Relaxed structures: Fm-3m KI(100) on Fd-3m Si(100)

5 cells of KI(100) on 8 of Si(100), with [031] along [001]; the film is strained by −2.0% and −2.0% in the plane and +0.5% along its normal. The learned potential PET-MAD placed the film on the substrate, for up to three pairs of terminations. DFT then relaxed up to 6 Å on each side of the interface, with the rest of the substrate held and the rest of the film rigid, and the same atoms of each slab alone.

The strained slab of Fm-3m KI(100) alone (30 I and 30 K atoms), relaxed in r2SCAN+rVV10:
60
Lattice="7.6806 7.6806 0 -7.6806 7.6806 0 0 0 30.72" pbc="T T F"
I -0.443 2.8 6.555
K 2.63 4.332 6.619
K -1.978 5.868 6.619
I 5.701 5.872 6.555
K -6.586 7.405 6.619
I 1.093 7.408 6.555
I -3.515 8.945 6.555
K 4.166 8.941 6.619
K -0.442 10.477 6.619
I 2.629 12.017 6.555
K -0.444 2.792 10.075
I 2.627 4.331 10.104
I -1.981 5.867 10.104
K 5.701 5.864 10.075
I -6.59 7.404 10.104
K 1.092 7.401 10.075
K -3.516 8.937 10.075
I 4.163 8.94 10.104
I -0.445 10.476 10.104
K 2.628 12.009 10.075
I -0.448 2.788 13.597
K 2.624 4.324 13.597
K -1.984 5.86 13.597
I 5.696 5.86 13.597
K -6.593 7.396 13.597
I 1.088 7.396 13.597
I -3.52 8.932 13.597
K 4.16 8.932 13.597
K -0.448 10.468 13.597
I 2.624 12.005 13.597
K -0.448 2.788 17.121
I 2.624 4.324 17.121
I -1.984 5.86 17.121
K 5.696 5.86 17.121
I -6.593 7.396 17.121
K 1.088 7.396 17.121
K -3.52 8.932 17.121
I 4.16 8.932 17.121
I -0.448 10.468 17.121
K 2.624 12.005 17.121
I -0.439 2.798 20.617
K 2.633 4.332 20.645
K -1.975 5.868 20.645
I 5.705 5.871 20.617
K -6.583 7.404 20.645
I 1.097 7.407 20.617
I -3.511 8.943 20.617
K 4.169 8.94 20.645
K -0.439 10.476 20.645
I 2.633 12.015 20.617
K -0.442 2.795 24.104
K 5.702 5.867 24.104
K 1.094 7.403 24.104
K -3.514 8.939 24.104
K 2.63 12.012 24.104
I 2.629 4.335 24.165
I -1.98 5.871 24.165
I -6.588 7.407 24.165
I 4.165 8.943 24.165
I -0.443 10.479 24.165
